Relaxed structures: P21/m TaS3(10-1) on Fm-3m TiN(100)

2 cells of TaS3(10-1) on 11 of TiN(100), with [010] along [01-3]; the film is strained by +1.6% and −3.1% in the plane and +0.7% along its normal. The learned potential PET-MAD placed the film on the substrate, for up to three pairs of terminations. DFT then relaxed up to 6 Å on each side of the interface, with the rest of the substrate held and the rest of the film rigid, and the same atoms of each slab alone.

The strained slab of P21/m TaS3(10-1) alone (72 S and 24 Ta atoms), relaxed in r2SCAN+rVV10:
96
Lattice="2.9929 5.9858 0 -11.9716 8.9787 0 0 0 30.24" pbc="T T F"
S -8.435 9.183 6.91
S -6.939 12.176 6.91
S -0.597 3.969 7.654
S -3.085 5.04 7.651
S 0.9 6.962 7.654
S -1.588 8.032 7.651
S -11.518 8.79 7.74
S -10.022 11.783 7.74
S -4.989 5.956 7.876
S -3.493 8.949 7.876
S -7.021 8.514 8.274
S -5.525 11.507 8.273
Ta -9.402 7.813 8.778
Ta -7.905 10.806 8.778
Ta -0.155 1.928 8.902
Ta 1.342 4.921 8.902
Ta -4.643 3.933 9.309
Ta -3.147 6.926 9.309
S -2.404 2.928 10.065
S -0.907 5.921 10.065
S -9.789 9.87 10.104
S -8.292 12.862 10.103
S -5.246 7.872 10.439
S -3.749 10.865 10.439
S 0.569 3.408 10.786
S 2.065 6.401 10.786
S -8.352 7.362 11.117
S -6.856 10.355 11.117
S -3.774 5.372 11.153
S -2.278 8.364 11.153
Ta -1.538 4.372 11.909
Ta -0.042 7.365 11.909
Ta -6.003 6.355 12.323
Ta -4.507 9.348 12.323
Ta -8.745 9.419 12.439
Ta -7.249 12.412 12.439
S -11.124 8.713 12.926
S -9.627 11.705 12.926
S -1.195 2.357 13.323
S 0.302 5.349 13.323
S -6.615 8.46 13.488
S -5.118 11.453 13.488
S -3.108 3.266 13.562
S -5.567 4.314 13.595
S -1.612 6.258 13.562
S -4.07 7.306 13.595
S -9.72 8.03 14.291
S -8.224 11.023 14.291
S 0.6 1.566 15.95
S 2.097 4.559 15.95
S -3.537 5.277 16.644
S -2.041 8.27 16.644
S -0.999 4.13 16.746
S -6.016 6.346 16.669
S 0.498 7.122 16.746
S -4.52 9.339 16.669
S -7.924 7.236 16.913
S -6.427 10.229 16.913
S -9.966 9.86 17.315
S -8.47 12.853 17.315
Ta 1.123 3.168 17.803
Ta 2.619 6.161 17.803
Ta -3.102 3.245 17.914
Ta -1.606 6.238 17.914
Ta -6.081 8.22 18.331
Ta -4.585 11.212 18.331
S -0.765 2.233 19.121
S -5.342 4.233 19.076
S 0.731 5.226 19.121
S -3.846 7.226 19.076
S -8.177 9.182 19.453
S -6.681 12.175 19.453
S -2.383 4.725 19.794
S -0.887 7.718 19.794
S -11.306 8.712 20.143
S -9.81 11.705 20.143
S -6.709 6.672 20.168
S -5.213 9.665 20.168
Ta -4.475 5.674 20.918
Ta -2.978 8.666 20.918
Ta -8.959 7.676 21.338
Ta -7.463 10.669 21.338
Ta 0.278 1.794 21.464
Ta 1.775 4.787 21.464
S -0.599 4.08 21.966
S 0.897 7.072 21.966
S -4.123 3.657 22.338
S -2.627 6.65 22.338
S -9.564 9.796 22.492
S -8.067 12.789 22.492
S -6.032 4.555 22.586
S -4.536 7.548 22.586
S -7.03 8.619 22.588
S -5.534 11.612 22.588
S 0.81 3.423 23.334
S 2.306 6.416 23.334
